Relaxed structures from a DFT study of BH3 adsorbed on bare CoSi2(111), ending in a Si-Co-Si trilayer

They can include metastable forms and reference structures, such as a clean host or a free molecule. Learned potentials proposed many of the starting structures, and made any amorphous part.

A slab (BCo27H3Si54), relaxed in rev-vdW-DF2 with the first 27 atoms held:
85
Lattice="11.3464 0 0 -5.6732 9.8263 0 0 0 25.195" pbc="T T F"
Si 0 0 5.039
Si 3.782 0 5.039
Si 7.564 0 5.039
Si -1.891 3.275 5.039
Si 1.891 3.275 5.039
Si 5.673 3.275 5.039
Si -3.782 6.551 5.039
Si 0 6.551 5.039
Si 3.782 6.551 5.039
Co 0 2.184 5.811
Co 3.782 2.184 5.811
Co 7.565 2.184 5.811
Co -1.891 5.459 5.811
Co 1.891 5.459 5.811
Co 5.673 5.459 5.811
Co -3.782 8.735 5.811
Co 0 8.735 5.811
Co 3.782 8.735 5.811
Si 1.891 1.091 6.583
Si 5.673 1.091 6.583
Si 9.455 1.091 6.583
Si 0 4.367 6.583
Si 3.782 4.367 6.583
Si 7.564 4.367 6.583
Si -1.891 7.642 6.583
Si 1.891 7.642 6.583
Si 5.673 7.642 6.583
Si 0.01 2.197 8.111
Si 3.792 2.185 8.095
Si 7.566 2.174 8.101
Si -1.876 5.464 8.101
Si 1.899 5.46 8.093
Si 5.669 5.46 8.101
Si -3.762 8.731 8.111
Si 0.008 8.735 8.093
Si 3.759 8.717 8.101
Co 1.905 1.095 8.909
Co 5.679 1.089 8.91
Co 9.458 1.075 8.901
Co 0.012 4.389 8.949
Co 3.786 4.366 8.91
Co 7.574 4.368 8.912
Co -1.862 7.635 8.949
Co 1.872 7.627 8.93
Co 5.664 7.647 8.901
Si 0.011 0.002 9.705
Si 1.897 3.275 9.731
Si 5.673 3.271 9.706
Si 9.46 3.263 9.662
Si 3.777 6.549 9.724
Si -3.786 6.555 9.661
Si -1.884 9.824 9.732
Si 1.891 9.816 9.725
Si 0.012 6.552 9.812
Si 1.911 1.095 11.221
Si 5.684 1.102 11.21
Si 9.465 1.077 11.211
Si 7.548 4.349 11.226
Si 3.804 4.358 11.211
Si 1.889 7.633 11.241
Si 5.672 7.645 11.211
Si 0.009 4.411 11.274
Si -1.842 7.616 11.274
Co -1.888 3.269 11.947
Co 7.566 6.546 11.946
Co 0.01 -0.001 12.018
Co 1.894 3.275 12.046
Co 5.676 3.27 12.029
Co 3.786 6.564 12.044
Co -1.884 9.818 12.047
Co 1.91 9.813 12.045
Co 0.072 6.587 12.282
Si 0.003 2.17 12.678
Si 3.78 2.179 12.734
Si 7.569 2.175 12.691
Si -1.945 5.422 12.73
Si 1.996 5.402 12.726
Si 5.67 5.46 12.691
Si -3.789 8.739 12.679
Si 3.814 8.749 12.716
Si 0.008 8.849 12.728
H 0.291 6.705 13.867
B -0.846 6.07 14.324
H -0.402 5.131 14.937
H -1.437 6.937 14.92

A slab (BCo27H3Si54), relaxed in vdW-DF2 with the first 27 atoms held:
85
Lattice="11.6053 0 0 -5.8027 10.0505 0 0 0 25.77" pbc="T T F"
Si 0 0 5.154
Si 3.869 0 5.154
Si 7.737 0 5.154
Si -1.934 3.35 5.154
Si 1.934 3.35 5.154
Si 5.802 3.35 5.154
Si -3.869 6.7 5.154
Si 0 6.7 5.154
Si 3.869 6.7 5.154
Co 0 2.234 5.944
Co 3.869 2.234 5.944
Co 7.737 2.234 5.944
Co -1.934 5.584 5.944
Co 1.934 5.584 5.944
Co 5.802 5.584 5.944
Co -3.869 8.934 5.944
Co 0 8.934 5.944
Co 3.869 8.934 5.944
Si 1.934 1.116 6.733
Si 5.802 1.116 6.733
Si 9.671 1.116 6.733
Si 0 4.466 6.733
Si 3.869 4.466 6.733
Si 7.737 4.466 6.733
Si -1.934 7.817 6.733
Si 1.934 7.817 6.733
Si 5.802 7.817 6.733
Si 3.882 2.236 8.275
Si 7.745 2.217 8.281
Si 0.014 2.251 8.294
Si -1.918 5.588 8.284
Si 1.949 5.585 8.27
Si 5.797 5.591 8.282
Si -3.842 8.93 8.294
Si 0.013 8.937 8.27
Si 3.838 8.911 8.277
Co 1.952 1.121 9.118
Co 5.812 1.113 9.119
Co 9.681 1.09 9.105
Co 3.875 4.467 9.119
Co 7.744 4.465 9.114
Co 1.911 7.797 9.14
Co 5.79 7.831 9.104
Co 0.018 4.494 9.167
Co -1.896 7.81 9.167
Si 0.017 0.004 9.95
Si 5.801 3.343 9.937
Si 9.674 3.332 9.862
Si 7.727 6.705 9.86
Si 3.878 0.002 9.972
Si 1.945 3.348 9.971
Si 3.867 6.701 9.961
Si 1.939 10.038 9.962
Si 0.017 6.703 10.079
Si 1.964 1.122 11.489
Si 5.823 1.124 11.476
Si 9.69 1.099 11.475
Si 7.716 4.442 11.494
Si 3.896 4.463 11.478
Si 1.934 7.805 11.507
Si 5.807 7.824 11.474
Si 0.02 4.527 11.557
Si -1.863 7.787 11.557
Co -1.923 3.347 12.185
Co -3.857 6.695 12.184
Co 0.018 0 12.313
Co 5.807 3.341 12.303
Co 1.942 3.352 12.335
Co 3.879 6.722 12.329
Co -1.92 10.041 12.336
Co 1.967 10.034 12.33
Co 0.096 6.747 12.603
Si 0.009 2.217 12.988
Si 7.75 2.227 12.995
Si -1.99 5.544 13.021
Si 5.807 5.587 12.995
Si -3.873 8.943 12.988
Si 3.917 8.957 13.042
Si 3.864 2.227 13.055
Si 2.07 5.514 13.059
Si 0.015 9.08 13.061
H 0.123 6.764 14.261
B -0.964 6.141 14.703
H -0.551 5.189 15.292
H -1.585 6.979 15.285

A slab (BCo27H3Si54), relaxed in RPBE with the first 27 atoms held:
85
Lattice="11.4353 0 0 -5.7177 9.9033 0 0 0 25.3925" pbc="T T F"
Si 0 0 5.079
Si 3.812 0 5.079
Si 7.624 0 5.079
Si -1.905 3.301 5.079
Si 1.905 3.301 5.079
Si 5.717 3.301 5.079
Si -3.812 6.602 5.079
Si 0 6.602 5.079
Si 3.812 6.602 5.079
Co 0 2.201 5.856
Co 3.812 2.201 5.856
Co 7.624 2.201 5.856
Co -1.906 5.502 5.856
Co 1.905 5.502 5.856
Co 5.717 5.502 5.856
Co -3.812 8.803 5.856
Co 0 8.803 5.856
Co 3.812 8.803 5.856
Si 1.905 1.1 6.635
Si 5.717 1.1 6.635
Si 9.529 1.1 6.635
Si 0 4.401 6.635
Si 3.812 4.401 6.635
Si 7.624 4.401 6.635
Si -1.906 7.702 6.635
Si 1.905 7.702 6.635
Si 5.717 7.702 6.635
Si 0.011 2.217 8.176
Si 3.823 2.203 8.158
Si 7.625 2.193 8.164
Si -1.892 5.506 8.162
Si 1.914 5.502 8.155
Si 5.715 5.501 8.164
Si -3.789 8.798 8.176
Si 0.007 8.804 8.155
Si 3.787 8.784 8.166
Co 1.922 1.104 8.975
Co 5.724 1.098 8.978
Co 9.531 1.085 8.968
Co 0.011 4.426 9.02
Co 3.817 4.401 8.978
Co 7.633 4.402 8.982
Co -1.874 7.692 9.02
Co 1.883 7.685 9.002
Co 5.709 7.705 8.968
Si 9.535 3.289 9.732
Si -3.815 6.606 9.731
Si 0.012 0.002 9.765
Si 1.913 3.301 9.797
Si 5.718 3.296 9.775
Si 3.807 6.6 9.792
Si -1.897 9.901 9.797
Si 1.905 9.892 9.793
Si 0.012 6.603 9.892
Si 1.929 1.105 11.303
Si 5.729 1.111 11.295
Si 9.538 1.087 11.295
Si 3.835 4.393 11.296
Si 7.609 4.384 11.315
Si 1.901 7.691 11.332
Si 5.718 7.703 11.295
Si 0.009 4.447 11.362
Si -1.854 7.674 11.362
Co -1.901 3.296 12.036
Co -3.808 6.598 12.035
Co 0.011 -0.001 12.093
Co 1.911 3.303 12.13
Co 5.722 3.296 12.115
Co 3.816 6.615 12.13
Co -1.896 9.895 12.131
Co 1.925 9.891 12.13
Co 0.068 6.635 12.4
Si 0.007 2.184 12.735
Si -3.819 8.812 12.735
Si 3.81 2.196 12.801
Si 7.629 2.191 12.757
Si 2.008 5.45 12.794
Si -1.956 5.467 12.816
Si 5.715 5.504 12.757
Si 3.845 8.818 12.778
Si 0.011 8.911 12.795
H 0.253 6.733 14.006
B -0.881 6.096 14.453
H -0.448 5.149 15.063
H -1.482 6.954 15.052
